Relaxed structures: Si0.0625Ge0.90625Sn0.03125/Si on Si0.5Ge0.5(110)

Each layer is strained to the substrate's lattice, and an alloy is one quasirandom cell.

Bulk Si0.0625Ge0.90625Sn0.03125, strained in its (110) plane (29 Ge, 2 Si and 1 Sn atoms), relaxed in r2SCAN+rVV10:
32
Lattice="7.8362 0 0 0 11.082 0 0 0 8.0997" pbc="T T T"
Ge 3.936 0.035 1.029
Ge 1.955 4.137 1.017
Ge 5.881 4.113 1.032
Ge 3.938 5.531 1.031
Ge 7.816 5.537 1.028
Ge 5.881 9.684 1.016
Ge 7.815 0.059 1.056
Ge 1.953 9.768 1.109
Ge 3.941 1.391 3.041
Si 7.816 1.392 3.041
Ge 1.934 2.753 3.04
Ge 5.906 2.765 3.038
Ge 3.925 6.92 3.042
Ge 7.829 6.922 3.042
Ge 1.96 8.326 3.039
Ge 5.877 8.348 3.066
Ge 3.96 0.013 5.045
Ge 7.791 0.037 5.018
Ge 5.881 4.114 5.044
Ge 3.933 5.523 5.044
Ge 7.822 5.53 5.047
Ge 1.953 9.767 4.969
Ge 1.955 4.133 5.058
Si 5.881 9.691 5.056
Ge 3.922 1.365 7.083
Ge 7.832 1.365 7.083
Ge 1.958 2.776 7.084
Ge 5.878 2.781 7.087
Ge 4.007 6.843 7.083
Ge 7.749 6.842 7.083
Sn 1.956 8.341 7.089
Ge 5.882 8.345 7.056

A superlattice of the two layers (58 Ge, 68 Si and 2 Sn atoms), relaxed in r2SCAN:
128
Lattice="7.8362 0 0 0 11.082 0 0 0 31.423" pbc="T T T"
Ge 0.002 0.043 1.017
Ge 3.916 0.019 0.98
Ge 1.954 4.127 1.006
Ge 5.882 4.141 0.975
Ge 0.001 5.576 0.99
Ge 3.917 5.566 0.999
Ge 1.953 9.674 0.96
Ge 5.883 9.677 1.005
Ge 3.933 1.372 3.006
Si 7.822 1.373 3.013
Ge 1.932 2.749 3.033
Ge 5.906 2.764 2.982
Ge 3.925 6.914 3.035
Ge 7.829 6.916 3.033
Ge 1.96 8.325 2.981
Ge 5.876 8.351 3.063
Ge 1.953 9.77 4.917
Ge 3.963 0.016 5.028
Ge 7.787 0.038 5.003
Ge 5.881 4.091 5.016
Ge 3.935 5.513 5.032
Ge 7.818 5.519 5.034
Ge 1.955 4.125 5.051
Si 5.881 9.688 5.052
Sn 1.955 8.34 7.049
Ge 5.881 8.341 7.049
Ge 3.92 1.359 7.074
Ge 7.833 1.358 7.074
Ge 1.957 2.772 7.079
Ge 5.878 2.774 7.074
Ge 4.006 6.837 7.069
Ge 7.748 6.836 7.069
Ge 3.934 0.028 9.123
Ge 7.815 0.052 9.148
Ge 1.954 4.132 9.112
Ge 5.881 4.109 9.121
Ge 3.937 5.529 9.122
Ge 7.816 5.535 9.12
Ge 5.88 9.677 9.11
Ge 1.952 9.755 9.189
Ge 3.939 1.383 11.14
Si 7.816 1.384 11.133
Ge 1.932 2.75 11.137
Ge 5.906 2.762 11.135
Ge 3.926 6.913 11.138
Ge 7.828 6.915 11.14
Ge 1.959 8.321 11.133
Ge 5.876 8.344 11.161
Ge 7.791 0.036 13.114
Ge 3.933 5.52 13.143
Ge 1.952 9.754 13.077
Ge 3.96 0.011 13.151
Ge 1.954 4.124 13.159
Ge 5.883 4.103 13.152
Ge 7.822 5.532 13.153
Si 5.881 9.683 13.153
Ge 3.922 1.349 15.207
Ge 7.833 1.347 15.194
Ge 1.958 2.783 15.2
Ge 5.878 2.789 15.218
Ge 4.01 6.826 15.194
Ge 7.745 6.826 15.207
Sn 1.958 8.345 15.222
Ge 5.88 8.357 15.168
Si 3.936 0.005 17.199
Si 7.819 0.004 17.19
Si 5.877 4.145 17.204
Si 1.96 4.175 17.161
Si 3.938 5.498 17.18
Si 7.817 5.495 17.186
Si 5.877 9.715 17.164
Si 1.96 9.804 17.296
Si 3.926 1.414 19.083
Si 7.829 1.414 19.077
Si 1.96 2.766 19.06
Si 5.877 2.762 19.101
Si 0 6.941 19.058
Si 3.919 6.941 19.055
Si 1.959 8.303 19.099
Si 5.878 8.298 19.054
Si 1.959 4.173 20.962
Si 5.878 4.185 20.979
Si 0.003 5.543 20.966
Si 3.916 5.543 20.965
Si 1.959 9.703 20.994
Si 5.878 9.709 20.958
Si 0.003 11.072 20.967
Si 3.916 11.072 20.97
Si 0 1.399 22.868
Si 3.919 1.399 22.868
Si 1.96 2.766 22.865
Si 5.878 2.768 22.871
Si 0.001 6.943 22.871
Si 3.918 6.943 22.871
Si 1.959 8.307 22.89
Si 5.878 8.308 22.866
Si 1.959 4.169 24.77
Si 5.878 4.169 24.773
Si 0 5.535 24.77
Si 3.919 5.535 24.771
Si 1.959 9.715 24.78
Si 5.878 9.712 24.771
Si 0 11.08 24.774
Si 3.919 11.079 24.772
Si -0.001 1.401 26.678
Si 3.919 1.401 26.672
Si 1.96 2.765 26.674
Si 5.877 2.766 26.673
Si 0 6.941 26.672
Si 3.918 6.941 26.673
Si 1.959 8.306 26.672
Si 5.878 8.307 26.675
Si 1.96 4.174 28.574
Si 5.877 4.174 28.568
Si 0 5.53 28.569
Si 3.919 5.534 28.574
Si 1.96 9.717 28.563
Si 5.877 9.714 28.579
Si 0 11.073 28.579
Si 3.919 11.074 28.57
Si 5.878 2.752 30.447
Si 0.002 6.953 30.45
Si 1.957 8.293 30.435
Si 0 1.412 30.464
Si 3.918 1.413 30.452
Si 1.959 2.754 30.459
Si 3.917 6.952 30.461
Si 5.879 8.292 30.466
